Relaxed point defects in HgMg3Te8 (R-3)

Each is one defect in a periodic cell, named by the atoms that it adds and removes. Nearby atoms may have rearranged, and its site needn't be the most stable one. Unless it was free, the lattice is the bulk crystal's, which may come from another functional.

One Mg vacancy (Hg4Mg11Te32, charge -2), relaxed in r2SCAN+rVV10:
47
Lattice="9.992 -5.7689 4.1121 -9.992 -5.7689 4.1121 0 -11.5378 -4.1121" pbc="T T T"
Te 1.168 -13.813 -2.468
Te -2.518 -11.412 -2.511
Te 1.384 -9.38 -2.441
Te -5.028 -14.472 -0.694
Te 5.002 -14.458 -0.663
Te 0.018 -5.76 -0.671
Mg 2.548 -12.893 -0.057
Hg 4.917 -8.74 -0.079
Mg -7.455 -12.999 -0.008
Mg -2.579 -13.003 -0.037
Mg -0.002 -8.656 -0.003
Mg -2.549 -4.419 0.049
Hg -4.925 -8.568 0.081
Hg -0.153 -17.299 0.187
Te -0.022 -11.553 0.663
Te -2.732 -17.171 1.614
Te 1.428 -15.122 1.645
Te -3.822 -10.95 1.647
Te 6.359 -6.536 1.612
Te 1.169 -19.591 1.654
Te 6.174 -10.941 1.673
Te 2.403 -8.525 1.676
Te -3.662 -6.524 1.758
Te -6.332 -16.555 2.348
Te 7.588 -14.556 2.432
Te 3.816 -12.144 2.433
Te -1.386 -7.929 2.434
Te 3.633 -16.545 2.492
Te -2.399 -14.566 2.462
Te -6.171 -12.127 2.457
Te 8.564 -7.957 2.464
Te -7.265 -5.911 2.493
Te 2.519 -5.9 2.504
Te -1.17 -3.502 2.462
Te -0.014 -11.546 3.443
Mg -2.5 -18.72 4.067
Mg -0.003 -14.425 4.11
Mg -7.415 -10.078 4.144
Mg -2.539 -10.079 4.111
Mg 4.995 -5.774 4.108
Mg 2.501 -10.135 4.15
Te 0.013 -17.304 4.774
Te -4.966 -8.607 4.797
Te 4.99 -8.626 4.771
Te 2.395 -14.281 5.76
Te -1.169 -9.261 6.562
Hg 0.149 -11.546 8.043

One interstitial Mg atom (Hg4Mg13Te32, charge +2), loosely relaxed in r2SCAN+rVV10:
49
Lattice="9.992 -5.7689 4.1121 -9.992 -5.7689 4.1121 0 -11.5378 -4.1121" pbc="T T T"
Mg -0.043 -11.559 -2.682
Te 1.205 -13.94 -2.356
Te -2.718 -11.425 -2.368
Te 1.461 -9.329 -2.352
Te -1.204 -15.054 -1.565
Te -2.415 -8.786 -1.562
Te 3.634 -10.837 -1.539
Te -5.028 -14.471 -0.598
Te 5.018 -14.464 -0.6
Te -0.014 -5.769 -0.603
Hg -0.001 -17.316 0.038
Mg -7.477 -12.948 0.006
Hg -5.001 -8.693 0.026
Hg 4.966 -8.659 0.018
Mg 2.536 -4.398 0.002
Mg -2.524 -13.03 0.116
Mg 2.53 -13.026 0.11
Mg -0.006 -8.648 0.105
Mg -4.912 -17.32 0.157
Mg 7.423 -12.915 0.162
Mg -2.554 -4.459 0.161
Te -0.003 -11.564 0.727
Te 1.2 -19.58 1.681
Te -2.544 -17.207 1.749
Te 1.378 -15.195 1.686
Te -3.838 -10.95 1.687
Te -7.572 -8.597 1.674
Te 2.417 -8.538 1.687
Te 6.317 -6.534 1.662
Te 6.135 -10.915 1.76
Te -3.642 -6.58 1.751
Te -1.224 -20.651 2.462
Te 3.599 -16.583 2.49
Te -6.166 -12.164 2.478
Te 3.826 -12.177 2.544
Te 8.455 -8.086 2.455
Te -7.272 -5.969 2.478
Te 2.545 -5.922 2.488
Te -2.43 -14.588 2.551
Te -1.384 -7.929 2.55
Te -0.012 -11.569 3.502
Mg 0.008 -14.485 4.125
Mg -2.542 -10.118 4.115
Mg 2.51 -10.097 4.121
Mg 4.907 -5.815 4.109
Te -0.004 -17.349 4.85
Te -5.011 -8.668 4.852
Te 5 -8.676 4.854
Hg -0.022 -11.575 6.839

One interstitial Mg atom (Hg4Mg13Te32, charge +1, atomic moments summing to 0.6 μB), loosely relaxed in r2SCAN+rVV10:
49
Lattice="9.992 -5.7689 4.1121 -9.992 -5.7689 4.1121 0 -11.5378 -4.1121" pbc="T T T"
Mg -0.014 -11.564 -2.372
Te -1.188 -15.061 -1.58
Te 3.628 -10.81 -1.559
Te -2.431 -8.793 -1.58
Te -4.998 -14.46 -0.608
Te 4.995 -14.442 -0.608
Te -0.026 -5.791 -0.614
Hg -0.006 -17.326 0.036
Hg -5 -8.684 0.03
Mg 0.016 -8.694 0.045
Hg 4.982 -8.672 0.028
Mg -2.497 -12.972 0.065
Mg 2.462 -13.017 0.054
Mg -4.904 -17.333 0.168
Mg 7.425 -12.896 0.166
Mg -2.577 -4.46 0.175
Te -0.001 -11.557 0.554
Te 1.181 -19.58 1.687
Te -2.54 -17.191 1.75
Te 7.256 -17.178 1.657
Te 1.363 -15.171 1.701
Te -8.501 -15.057 1.666
Te -3.808 -10.941 1.703
Te -7.557 -8.591 1.683
Te 2.401 -8.574 1.698
Te 6.318 -6.553 1.668
Te 1.22 -2.455 1.667
Te 6.117 -10.923 1.768
Te -3.642 -6.587 1.756
Te -1.232 -20.626 2.532
Te 3.606 -16.558 2.472
Te -2.416 -14.559 2.522
Te -6.141 -12.175 2.458
Te 3.789 -12.185 2.514
Te 8.435 -8.109 2.518
Te -1.374 -7.954 2.513
Te -7.251 -5.977 2.539
Te 2.533 -5.943 2.474
Te -0.02 -11.575 3.704
Mg 2.544 -18.687 4.084
Mg -7.45 -10.209 4.087
Mg 4.889 -5.801 4.085
Mg -0.01 -14.434 4.165
Mg -2.481 -10.123 4.159
Mg 2.464 -10.147 4.155
Te 0.003 -17.323 4.838
Te -4.995 -8.688 4.846
Te 4.97 -8.682 4.846
Hg -0.031 -11.576 6.852

One interstitial Hg atom (Hg5Mg12Te32, charge +2), relaxed in r2SCAN+rVV10:
49
Lattice="9.992 -5.7689 4.1121 -9.992 -5.7689 4.1121 0 -11.5378 -4.1121" pbc="T T T"
Hg 0.013 -11.55 -2.634
Te 1.211 -14.006 -2.331
Te -2.73 -11.395 -2.341
Te 1.514 -9.268 -2.319
Te -1.212 -15.075 -1.551
Te -2.434 -8.764 -1.553
Te 3.65 -10.827 -1.53
Te -5.016 -14.463 -0.61
Te 5.009 -14.459 -0.61
Te -0.017 -5.77 -0.606
Hg -0.017 -17.333 0.045
Hg -5.01 -8.669 0.047
Hg 4.982 -8.677 0.049
Mg -4.934 -17.317 0.149
Mg -2.521 -13.022 0.129
Mg 2.517 -13.015 0.117
Mg -0.025 -8.644 0.115
Mg 7.423 -12.927 0.152
Mg -2.554 -4.443 0.161
Te -0.002 -11.554 0.727
Te 1.188 -19.589 1.673
Te -2.561 -17.212 1.749
Te 1.379 -15.209 1.681
Te -3.839 -10.944 1.691
Te -7.575 -8.595 1.673
Te 2.409 -8.539 1.686
Te 6.322 -6.543 1.652
Te 6.141 -10.935 1.77
Te -3.653 -6.563 1.754
Te 8.461 -8.102 2.437
Te -1.233 -20.656 2.453
Te 3.63 -16.566 2.484
Te -2.423 -14.595 2.546
Te -6.161 -12.188 2.463
Te 3.817 -12.176 2.542
Te -1.404 -7.923 2.548
Te -7.285 -5.962 2.47
Te 2.548 -5.92 2.485
Te -0.011 -11.574 3.496
Mg 2.534 -18.69 4.075
Mg 0.014 -14.492 4.116
Mg -7.447 -10.2 4.086
Mg -2.539 -10.121 4.118
Mg 2.5 -10.103 4.116
Mg 4.919 -5.812 4.087
Te -0.001 -17.363 4.844
Te -5.027 -8.669 4.842
Te 5 -8.663 4.841
Hg -0.046 -11.58 6.846

One interstitial Hg atom (Hg5Mg12Te32, charge -2), relaxed in r2SCAN+rVV10:
49
Lattice="9.992 -5.7689 4.1121 -9.992 -5.7689 4.1121 0 -11.5378 -4.1121" pbc="T T T"
Hg 0.033 -11.556 -2.674
Te 3.623 -10.744 -1.589
Te -2.468 -8.78 -1.583
Te -4.973 -14.442 -0.627
Te 5.002 -14.409 -0.626
Te -0.05 -5.79 -0.625
Mg 2.436 -13.003 0.007
Mg -2.446 -12.909 0.037
Mg 0.021 -8.724 0.045
Hg -0.006 -17.31 0.055
Hg -4.992 -8.669 0.058
Hg 4.992 -8.663 0.052
Mg -4.846 -17.317 0.205
Mg 7.419 -12.801 0.207
Mg -2.61 -4.464 0.212
Te 0.031 -11.549 0.302
Te 1.118 -19.553 1.686
Te 7.024 -17.15 1.727
Te 1.328 -15.106 1.736
Te -8.388 -14.772 1.736
Te -3.742 -10.889 1.743
Te 2.4 -8.652 1.74
Te -7.536 -8.552 1.67
Te 6.365 -6.578 1.682
Te 1.373 -2.688 1.703
Te -2.514 -17.148 1.823
Te 6.094 -10.878 1.843
Te -3.655 -6.558 1.841
Te 3.65 -16.531 2.358
Te -6.104 -12.223 2.357
Te 2.501 -5.941 2.381
Te -1.389 -20.405 2.499
Te -2.411 -14.435 2.471
Te 3.739 -12.211 2.46
Te 8.391 -8.3 2.485
Te -1.338 -7.979 2.474
Te -7.038 -5.954 2.473
Te -1.132 -3.538 2.52
Te -0.044 -11.54 3.924
Mg 2.602 -18.621 3.982
Mg -7.429 -10.295 3.994
Mg 4.834 -5.777 3.991
Mg -0.039 -14.363 4.165
Mg 2.435 -10.19 4.163
Mg -2.448 -10.089 4.192
Te 0.032 -17.301 4.823
Te -5.017 -8.684 4.823
Te 4.961 -8.651 4.824
Hg -0.033 -11.519 6.94

One interstitial Hg atom (Hg5Mg12Te32, charge -4), relaxed in r2SCAN+rVV10:
49
Lattice="9.992 -5.7689 4.1121 -9.992 -5.7689 4.1121 0 -11.5378 -4.1121" pbc="T T T"
Hg 0.043 -11.484 -2.709
Te 3.569 -10.719 -1.603
Te -2.431 -8.689 -1.556
Te -1.171 -14.942 -1.439
Te -4.956 -14.445 -0.621
Te 5.078 -14.4 -0.63
Te -0.263 -5.71 -0.273
Mg 2.352 -4.627 -0.146
Mg 2.468 -12.973 -0.044
Hg -5.009 -8.657 0.039
Hg 4.992 -8.66 0.048
Hg 0.007 -17.315 0.052
Mg -2.405 -12.81 0.13
Mg 0.005 -8.572 0.078
Mg -4.915 -17.338 0.249
Mg 7.632 -12.689 0.245
Te 0.077 -11.443 0.292
Mg -2.634 -4.46 0.429
Te 1.365 -15.058 1.653
Te -8.447 -14.59 1.702
Te -7.574 -8.631 1.652
Te 2.411 -8.616 1.722
Te 6.417 -6.607 1.701
Te 1.344 -2.676 1.711
Te -2.534 -17.178 1.798
Te 7.029 -17.106 1.793
Te -3.778 -10.871 1.783
Te 6.155 -10.834 1.905
Te -3.718 -6.618 1.921
Te 3.706 -16.478 2.286
Te -6.165 -12.253 2.305
Te 3.763 -12.216 2.418
Te -7.044 -5.986 2.424
Te 2.528 -5.918 2.41
Te -1.363 -20.409 2.489
Te -2.422 -14.476 2.488
Te 8.441 -8.511 2.509
Te -1.375 -8.033 2.551
Mg 2.625 -18.633 3.788
Te -0.084 -11.644 3.913
Mg 4.911 -5.756 3.958
Mg -0.017 -14.519 4.132
Mg 2.401 -10.283 4.084
Mg -2.48 -10.121 4.24
Te 0.255 -17.38 4.487
Te -5.087 -8.698 4.832
Te 4.946 -8.65 4.827
Te 1.162 -8.152 5.649
Hg -0.062 -11.601 6.9

One interstitial Hg atom (Hg5Mg12Te32, charge +1, atomic moments summing to 0.6 μB), relaxed in r2SCAN+rVV10:
49
Lattice="9.992 -5.7689 4.1121 -9.992 -5.7689 4.1121 0 -11.5378 -4.1121" pbc="T T T"
Hg 0.019 -11.57 -2.686
Te 1.245 -14.056 -2.304
Te -2.776 -11.409 -2.317
Te 1.511 -9.224 -2.29
Te -1.197 -15.088 -1.549
Te 3.638 -10.822 -1.532
Te -2.439 -8.777 -1.545
Te -5.02 -14.465 -0.612
Te 5.011 -14.456 -0.608
Te -0.02 -5.771 -0.606
Hg -0.014 -17.334 0.05
Mg -2.52 -13.015 0.123
Mg 2.51 -13.018 0.122
Hg -5.012 -8.674 0.051
Mg -0.018 -8.654 0.121
Hg 4.984 -8.677 0.054
Mg -4.931 -17.321 0.156
Mg 7.428 -12.928 0.159
Mg -2.551 -4.438 0.159
Te -0.002 -11.559 0.718
Te 1.176 -19.574 1.667
Te 1.385 -15.194 1.703
Te -3.839 -10.942 1.697
Te -7.575 -8.583 1.667
Te 2.411 -8.551 1.704
Te 6.337 -6.544 1.655
Te -2.569 -17.223 1.77
Te 6.143 -10.928 1.777
Te -3.661 -6.54 1.773
Te -1.263 -20.612 2.424
Te 8.464 -8.142 2.412
Te -7.239 -5.952 2.439
Te 3.638 -16.593 2.463
Te -2.429 -14.58 2.528
Te -6.162 -12.197 2.452
Te 3.816 -12.177 2.534
Te -1.406 -7.94 2.528
Te 2.552 -5.908 2.464
Te -0.013 -11.566 3.511
Mg 2.531 -18.698 4.075
Mg 0.002 -14.477 4.109
Mg -7.449 -10.203 4.075
Mg -2.532 -10.116 4.113
Mg 2.5 -10.107 4.116
Mg 4.913 -5.806 4.078
Te 0.001 -17.361 4.841
Te -5.033 -8.672 4.84
Te 5.003 -8.659 4.836
Hg -0.043 -11.562 6.912

One interstitial Hg atom (Hg5Mg12Te32, charge -1, atomic moments summing to 0.6 μB), relaxed in r2SCAN+rVV10:
49
Lattice="9.992 -5.7689 4.1121 -9.992 -5.7689 4.1121 0 -11.5378 -4.1121" pbc="T T T"
Hg 0.028 -11.553 -2.632
Te -1.149 -15.072 -1.586
Te 3.638 -10.755 -1.585
Te -2.461 -8.773 -1.587
Te -4.969 -14.436 -0.626
Te 4.995 -14.408 -0.624
Te -0.04 -5.792 -0.625
Mg 2.439 -12.993 0.004
Mg -2.445 -12.914 0.048
Mg 0.013 -8.718 0.028
Hg 4.992 -8.662 0.049
Hg -0.005 -17.312 0.052
Hg -4.996 -8.664 0.054
Mg -4.872 -17.316 0.179
Mg 7.427 -12.823 0.184
Mg -2.601 -4.452 0.196
Te 0.03 -11.543 0.35
Te 1.139 -19.557 1.683
Te 7.108 -17.147 1.694
Te 1.344 -15.116 1.722
Te -8.407 -14.861 1.69
Te -3.762 -10.898 1.74
Te -7.542 -8.553 1.679
Te 2.387 -8.616 1.717
Te 6.345 -6.568 1.681
Te 1.316 -2.614 1.668
Te -2.529 -17.154 1.783
Te 6.102 -10.891 1.813
Te -3.647 -6.562 1.801
Te 3.638 -16.524 2.404
Te -6.112 -12.201 2.393
Te 2.515 -5.938 2.42
Te -1.323 -20.482 2.539
Te -2.397 -14.478 2.49
Te 3.754 -12.198 2.469
Te 8.402 -8.226 2.516
Te -1.355 -7.972 2.486
Te -7.123 -5.95 2.513
Te -0.043 -11.55 3.862
Mg 2.594 -18.635 4.007
Mg -7.435 -10.27 4.021
Mg 4.858 -5.773 4.025
Mg -0.024 -14.372 4.179
Mg 2.434 -10.182 4.158
Mg -2.447 -10.099 4.202
Te 0.027 -17.297 4.825
Te -5.001 -8.68 4.827
Te 4.958 -8.656 4.827
Hg -0.037 -11.537 6.862

One interstitial Te atom (Hg4Mg12Te33, charge +2), loosely relaxed in r2SCAN+rVV10:
49
Lattice="9.992 -5.7689 4.1121 -9.992 -5.7689 4.1121 0 -11.5378 -4.1121" pbc="T T T"
Te -0.181 -11.95 -2.452
Te 1.423 -9.349 -2.406
Te -1.073 -14.808 -1.691
Te 3.623 -10.8 -1.552
Te -2.445 -8.642 -1.525
Te -0.027 -5.788 -0.664
Te -4.984 -14.422 -0.647
Te 5.092 -14.41 -0.612
Mg -4.931 -17.284 0.135
Hg 0.057 -17.344 0.127
Mg 2.578 -12.973 0.119
Mg 7.488 -12.875 0.09
Mg 0.013 -8.684 0.088
Hg 4.947 -8.676 0.12
Hg -5.009 -8.561 0.085
Mg -2.516 -4.36 0.102
Mg -2.575 -12.901 0.194
Te -0.007 -11.584 0.716
Te 1.386 -15.153 1.649
Te 6.316 -6.497 1.614
Te 1.199 -19.612 1.671
Te -2.515 -17.141 1.667
Te 6.145 -10.905 1.723
Te -3.884 -10.849 1.721
Te 2.412 -8.603 1.701
Te 7.01 -16.992 1.849
Te -3.597 -6.436 1.768
Te 1.628 -2.722 1.789
Te 3.624 -16.571 2.425
Te -6.147 -12.251 2.414
Te 8.443 -8.08 2.362
Te 2.457 -5.913 2.386
Te -1.216 -20.671 2.485
Te -2.473 -14.545 2.536
Te 3.834 -12.134 2.535
Te -1.378 -7.871 2.529
Te -7.291 -5.954 2.483
Te -0.004 -11.539 3.539
Mg -7.445 -10.292 3.921
Mg 2.525 -18.705 4.047
Mg 4.814 -5.767 3.992
Mg -0.017 -14.417 4.068
Mg -2.478 -10.086 4.131
Mg 2.51 -10.115 4.149
Te 0.023 -17.312 4.788
Te -5.008 -8.638 4.836
Te 5.019 -8.623 4.804
Te 2.418 -14.332 5.73
Hg -0.041 -11.602 7.028

One interstitial Te atom (Hg4Mg12Te33, charge -2), loosely relaxed in r2SCAN+rVV10:
49
Lattice="9.992 -5.7689 4.1121 -9.992 -5.7689 4.1121 0 -11.5378 -4.1121" pbc="T T T"
Hg -0.002 -11.513 -4.017
Te 1.121 -13.775 -2.445
Te -2.568 -11.433 -2.301
Te -1.245 -14.923 -1.663
Te 4.843 -14.51 -0.675
Te -0.03 -5.809 -0.686
Te -4.994 -14.421 -0.646
Mg 2.593 -12.762 -0.153
Mg 0.03 -8.624 -0.097
Mg 7.436 -13.002 0.028
Mg -2.433 -4.33 -0.035
Mg 2.289 -4.334 -0.021
Hg -4.963 -8.596 0.138
Mg 5.045 -17.293 0.193
Mg -2.539 -12.985 0.177
Te 0.001 -11.531 0.684
Te -2.982 -17.936 1.519
Te 2.549 -8.548 1.549
Te -0.725 -16.426 1.589
Te -8.573 -15.1 1.637
Te 6.263 -10.885 1.638
Te -3.595 -6.437 1.634
Te -3.881 -10.853 1.707
Te -7.625 -8.539 1.689
Te 1.696 -14.636 1.835
Te 6.463 -6.293 1.898
Te -6.267 -16.488 2.347
Te -1.49 -8.091 2.341
Te 7.582 -14.522 2.442
Te 3.921 -12.175 2.361
Te -6.291 -12.003 2.379
Te 2.761 -5.931 2.41
Te 3.623 -16.473 2.529
Te 8.617 -7.886 2.536
Te -2.616 -14.279 2.711
Te 0.008 -11.317 3.458
Hg 0.323 -6.344 3.645
Mg 2.633 -10.177 4.012
Mg -5.167 -5.808 3.993
Mg 2.434 -18.673 4.071
Mg -0.112 -14.188 4.171
Hg -4.945 -14.091 4.208
Mg -2.577 -10.037 4.194
Te -0.094 -17.178 4.518
Te -5.2 -8.817 4.746
Te 5.014 -8.634 4.79
Te 1.345 -8.31 5.821
Te 2.527 -11.633 6.471
Te -1.073 -9.391 6.621

One interstitial Te atom (Hg4Mg12Te33, charge -4), loosely relaxed in r2SCAN+rVV10:
49
Lattice="9.992 -5.7689 4.1121 -9.992 -5.7689 4.1121 0 -11.5378 -4.1121" pbc="T T T"
Te -0.294 -12.27 -2.981
Te -1.156 -15.106 -1.524
Te 3.685 -10.548 -1.463
Te -2.476 -8.7 -1.532
Te -5.079 -14.469 -0.562
Te 5.082 -14.457 -0.613
Te 0.017 -5.701 -0.585
Mg -2.474 -13.06 0.011
Mg 2.357 -12.98 0.03
Mg 0.052 -8.767 -0.021
Mg -5.032 -17.473 0.33
Mg 7.417 -12.77 0.292
Mg -2.656 -4.495 0.435
Te -0.06 -11.565 0.479
Te 2.113 -2.005 1.414
Te 1.099 -19.487 1.652
Te 1.288 -15.132 1.689
Te -8.471 -14.923 1.683
Te -3.744 -10.925 1.722
Te -7.517 -8.525 1.676
Te 2.411 -8.509 1.708
Te 6.466 -6.569 1.741
Te 6.924 -17.087 1.806
Te -2.673 -17.195 1.934
Te 6.133 -10.769 1.931
Te -3.734 -6.672 1.918
Te -6.905 -5.882 2.317
Te 3.598 -16.511 2.39
Te 3.687 -12.172 2.403
Te -6.154 -12.061 2.413
Te 8.326 -8.561 2.389
Te -1.308 -8.079 2.383
Te -2.412 -14.488 2.489
Te 2.47 -5.849 2.477
Te -1.325 -20.439 2.571
Te 0.028 -11.597 3.819
Mg 4.839 -5.751 4.001
Mg 2.551 -18.667 4.059
Mg 0.024 -14.43 4.136
Hg 4.907 -14.354 4.071
Hg -4.965 -14.231 4.139
Mg -7.392 -10.14 4.121
Mg 2.447 -10.089 4.092
Hg -0.344 -5.783 4.087
Mg -2.302 -10.136 4.185
Te 0.065 -17.306 4.832
Te -4.745 -8.852 4.804
Te 4.966 -8.592 4.879
Hg 0.026 -11.615 6.679

One interstitial Te atom (Hg4Mg12Te33, charge +1, atomic moments summing to 0.6 μB), loosely relaxed in r2SCAN+rVV10:
49
Lattice="9.992 -5.7689 4.1121 -9.992 -5.7689 4.1121 0 -11.5378 -4.1121" pbc="T T T"
Te -0.331 -11.964 -2.48
Te -1.071 -15.081 -1.551
Te 3.593 -10.79 -1.586
Te -2.459 -8.598 -1.52
Te -0.004 -5.762 -0.66
Te -4.98 -14.422 -0.647
Te 5.063 -14.405 -0.627
Mg 0.041 -8.671 0.047
Mg -4.937 -17.29 0.139
Hg -0.01 -17.34 0.073
Mg -2.542 -12.952 0.142
Mg 2.549 -12.965 0.102
Mg 7.465 -12.871 0.114
Hg 4.972 -8.696 0.074
Hg -5.01 -8.589 0.12
Mg -2.487 -4.366 0.129
Te -0.021 -11.578 0.654
Te 1.19 -19.557 1.647
Te -7.576 -8.555 1.648
Te 6.324 -6.502 1.619
Te -2.56 -17.173 1.723
Te 1.395 -15.133 1.686
Te -8.499 -14.968 1.702
Te -3.838 -10.879 1.715
Te 2.443 -8.622 1.683
Te 6.978 -16.949 1.843
Te 6.157 -10.89 1.756
Te -3.589 -6.46 1.781
Te 1.513 -2.747 1.837
Te 3.628 -16.551 2.437
Te -6.133 -12.238 2.401
Te 8.471 -8.067 2.374
Te 2.484 -5.937 2.379
Te -1.219 -20.635 2.46
Te -2.45 -14.553 2.526
Te 3.839 -12.141 2.522
Te -1.385 -7.943 2.489
Te -7.283 -5.933 2.472
Te -0.002 -11.536 3.51
Mg -7.398 -10.27 3.973
Mg 4.814 -5.762 3.987
Mg 2.539 -18.683 4.055
Mg -0.004 -14.402 4.08
Mg -2.475 -10.101 4.126
Mg 2.503 -10.109 4.129
Te 0.019 -17.299 4.791
Te -4.979 -8.643 4.817
Te 5.039 -8.623 4.806
Hg -0.023 -11.538 7.078

One interstitial Te atom (Hg4Mg12Te33, charge -1, atomic moments summing to 0.6 μB), loosely relaxed in r2SCAN+rVV10:
49
Lattice="9.992 -5.7689 4.1121 -9.992 -5.7689 4.1121 0 -11.5378 -4.1121" pbc="T T T"
Hg 0.02 -11.497 -4.012
Te 1.148 -13.77 -2.468
Te -2.587 -11.411 -2.386
Te -1.202 -14.93 -1.661
Te -2.414 -8.773 -1.633
Te 4.85 -14.547 -0.666
Te -5.006 -14.386 -0.661
Te -0.042 -5.8 -0.639
Mg 2.608 -12.763 -0.151
Mg 0.037 -8.63 -0.041
Mg 2.341 -4.367 -0.042
Mg -2.433 -4.28 -0.007
Mg 5.009 -17.318 0.13
Mg 7.439 -13.039 0.072
Mg -2.52 -12.94 0.062
Hg -4.96 -8.628 0.083
Te 0.02 -11.506 0.675
Te -3.072 -17.857 1.622
Te 2.516 -8.566 1.563
Te -3.621 -6.435 1.607
Te -0.746 -16.469 1.696
Te -8.586 -15.078 1.66
Te -3.872 -10.88 1.703
Te 6.259 -10.897 1.669
Te -7.574 -8.516 1.685
Te 1.674 -14.642 1.825
Te 6.407 -6.438 1.767
Te -6.259 -16.477 2.322
Te 3.89 -12.151 2.37
Te -6.223 -12.123 2.425
Te -1.534 -8.063 2.386
Te 2.73 -5.939 2.399
Te 3.591 -16.485 2.522
Te 8.631 -7.875 2.532
Te -2.427 -14.197 2.611
Te 0.013 -11.286 3.453
Hg 0.231 -6.221 3.555
Mg -5.138 -5.764 3.948
Mg 2.6 -10.118 4.036
Mg 2.409 -18.662 4.105
Hg -4.888 -14.385 4.158
Mg 0 -14.157 4.205
Mg -2.591 -10.083 4.205
Te -0.095 -17.178 4.664
Te -5.177 -8.819 4.754
Te 5.011 -8.632 4.788
Te 1.245 -8.193 5.807
Te 2.528 -11.624 6.497
Te -1.105 -9.376 6.642

One interstitial Te atom (Hg4Mg12Te33, charge -3, atomic moments summing to 0.6 μB), loosely relaxed in r2SCAN+rVV10:
49
Lattice="9.992 -5.7689 4.1121 -9.992 -5.7689 4.1121 0 -11.5378 -4.1121" pbc="T T T"
Te -0.252 -12.303 -2.846
Te -1.209 -15.087 -1.537
Te 3.704 -10.555 -1.459
Te -2.474 -8.737 -1.545
Te -5.111 -14.487 -0.575
Te 5.109 -14.456 -0.611
Te 0.007 -5.728 -0.596
Mg -2.534 -13.079 0.034
Mg 2.425 -12.988 0.044
Mg 0.051 -8.764 -0.032
Mg -5.028 -17.477 0.315
Mg 7.436 -12.798 0.269
Mg -2.661 -4.492 0.381
Te -0.054 -11.605 0.458
Te 2.145 -2.036 1.438
Te 1.11 -19.462 1.63
Te -8.492 -15.006 1.649
Te 1.297 -15.098 1.7
Te -3.766 -10.929 1.719
Te -7.524 -8.524 1.677
Te 2.414 -8.492 1.688
Te 6.461 -6.548 1.738
Te 6.897 -17.105 1.825
Te -2.653 -17.197 1.903
Te 6.131 -10.802 1.897
Te -3.75 -6.654 1.888
Te -6.945 -5.879 2.331
Te 3.58 -16.509 2.397
Te 3.731 -12.15 2.426
Te -6.167 -12.074 2.415
Te 8.373 -8.444 2.447
Te -1.329 -8.054 2.375
Te -1.302 -20.439 2.529
Te -2.41 -14.495 2.503
Te 2.447 -5.846 2.474
Te 0.043 -11.585 3.778
Mg 4.819 -5.746 4.005
Mg 2.525 -18.678 4.06
Hg 4.907 -14.385 4.097
Hg -4.95 -14.215 4.141
Mg -7.407 -10.154 4.108
Mg 2.451 -10.062 4.09
Hg -0.321 -5.768 4.095
Mg 0.016 -14.418 4.158
Mg -2.297 -10.14 4.161
Te 0.049 -17.298 4.834
Te -4.744 -8.856 4.808
Te 4.959 -8.591 4.868
Hg 0.052 -11.544 6.758

Mg in place of one Te atom (Hg4Mg13Te31, charge +2), relaxed in r2SCAN+rVV10:
48
Lattice="9.992 -5.7689 4.1121 -9.992 -5.7689 4.1121 0 -11.5378 -4.1121" pbc="T T T"
Te 1.332 -9.439 -2.462
Te -5.007 -14.398 -0.729
Te 5.063 -14.414 -0.692
Te 0.043 -5.8 -0.658
Mg -2.511 -12.954 -0.416
Mg 2.52 -13.03 -0.079
Mg -7.532 -13.046 0.002
Mg -0.081 -8.669 0.026
Mg -2.474 -4.373 0.026
Mg -4.783 -17.199 0.085
Mg 2.583 -4.389 0.072
Hg 4.594 -8.84 0.21
Hg -0.284 -17.228 0.331
Te -0.053 -11.613 0.621
Te 7.418 -17.109 1.423
Te 1.132 -19.543 1.612
Te 1.471 -15.171 1.648
Te -3.692 -11.29 1.645
Te 1.181 -2.3 1.591
Te 6.123 -10.916 1.678
Te -7.264 -8.567 1.711
Te -3.618 -6.531 1.651
Te 2.25 -8.539 1.766
Te -2.592 -16.31 1.958
Te -6.417 -16.587 2.444
Te 7.563 -14.536 2.394
Te 3.745 -12.104 2.412
Te -1.11 -3.544 2.448
Te -1.195 -20.722 2.464
Te 3.65 -16.601 2.517
Te -6.15 -12.266 2.488
Te -1.37 -7.826 2.55
Te -7.337 -5.924 2.496
Te 2.502 -5.897 2.526
Mg -2.724 -13.584 3.054
Te -0.182 -11.847 3.392
Hg 5.051 -14.315 3.842
Mg -2.545 -18.548 3.948
Mg -2.485 -10.005 4.117
Mg 4.899 -5.779 4.08
Mg 2.535 -10.124 4.197
Mg 0.436 -14.582 4.261
Te 5.02 -8.65 4.732
Te 0.012 -17.345 4.799
Te -4.955 -8.592 4.773
Te -3.551 -12.43 5.601
Te -1.31 -13.757 6.547
Hg 0.082 -11.528 8.11

Mg in place of one Te atom (Hg4Mg13Te31, charge -2), loosely relaxed in r2SCAN+rVV10:
48
Lattice="9.992 -5.7689 4.1121 -9.992 -5.7689 4.1121 0 -11.5378 -4.1121" pbc="T T T"
Te -2.359 -11.396 -2.534
Te 1.148 -13.903 -2.422
Te 1.428 -9.409 -2.393
Te 3.635 -10.803 -1.523
Te -4.984 -14.654 -0.567
Te -0.072 -5.805 -0.627
Te 4.896 -14.426 -0.54
Mg -3.854 -12.073 -0.344
Mg -0.019 -8.695 0.04
Mg 5.012 -17.285 0.143
Mg 2.267 -12.94 0.063
Mg 2.439 -4.491 0.096
Mg -7.449 -12.96 0.164
Te -0.305 -11.555 0.701
Mg -1.62 -14.609 1.02
Te -2.572 -17.203 1.609
Te 6.101 -10.841 1.55
Te 2.455 -8.52 1.63
Te -3.676 -6.589 1.644
Te 0.983 -15.03 1.663
Te -7.614 -8.592 1.719
Te 6.346 -6.569 1.747
Te 1.22 -19.665 1.801
Te -3.984 -10.644 1.988
Te -1.295 -3.447 2.337
Te 7.578 -14.528 2.438
Te 3.784 -12.088 2.419
Te -1.466 -8.019 2.447
Te -7.342 -5.953 2.444
Te 8.603 -7.941 2.526
Te -1.134 -20.831 2.608
Te 2.437 -5.956 2.643
Te 3.836 -16.771 2.672
Te -6.13 -12.3 2.659
Hg -3.116 -13.769 3.167
Te -0.022 -11.488 3.475
Hg 4.812 -14.371 3.919
Mg 7.39 -10.209 4.025
Mg -2.545 -18.681 4.097
Mg 2.462 -10.036 4.067
Hg -9.737 -5.83 4.101
Mg 0.011 -14.341 4.191
Mg -4.987 -6.014 4.271
Hg -0.071 -5.984 4.265
Mg -2.458 -10.112 4.357
Te -0.01 -17.268 4.815
Te -5.067 -8.828 4.915
Te 4.976 -8.677 4.858
